Relaxed point defects in NpCu4Al8 (I4/mmm)

Each is one defect in a periodic cell, named by the atoms that it adds and removes. Nearby atoms may have rearranged, and its site needn't be the most stable one. Unless it was free, the lattice is the bulk crystal's, which may come from another functional.

One interstitial H atom (Al16Cu8HNp2), relaxed in r2SCAN with the lattice free:
27
Lattice="0 -8.7898 -5.0674 4.4118 -13.1847 -7.6011 0 -17.5806 0.0015" pbc="T T T"
Al 3.082 -35.147 -10.165
Al 3.082 -26.408 -10.139
Cu 2.224 -32.975 -8.88
Cu 2.224 -28.58 -8.885
Cu 2.223 -24.185 -8.891
Cu 2.224 -19.789 -8.886
Al 1.959 -26.382 -7.619
Al 2.045 -17.592 -7.619
Cu 2.224 -24.185 -6.352
Cu 2.224 -19.79 -6.357
Cu 2.224 -15.395 -6.352
Cu 2.224 -28.58 -6.346
Al 2.489 -21.987 -5.085
Al 0.018 -20.649 -5.063
Al 0.018 -14.547 -5.076
Al 2.402 -13.197 -5.086
Al 0.018 -11.847 -5.095
Np 0.018 -8.798 -5.049
Al 1.365 -21.962 -2.564
Al 0.018 -19.511 -2.55
Al 0.018 -15.674 -2.552
Al 0.018 -10.838 -2.55
H 0.018 -8.802 -2.552
Al 0.018 -6.766 -2.553
Al 1.365 -13.223 -2.538
Np 0.018 -8.807 -0.055
Al 0.018 -14.537 -0.039
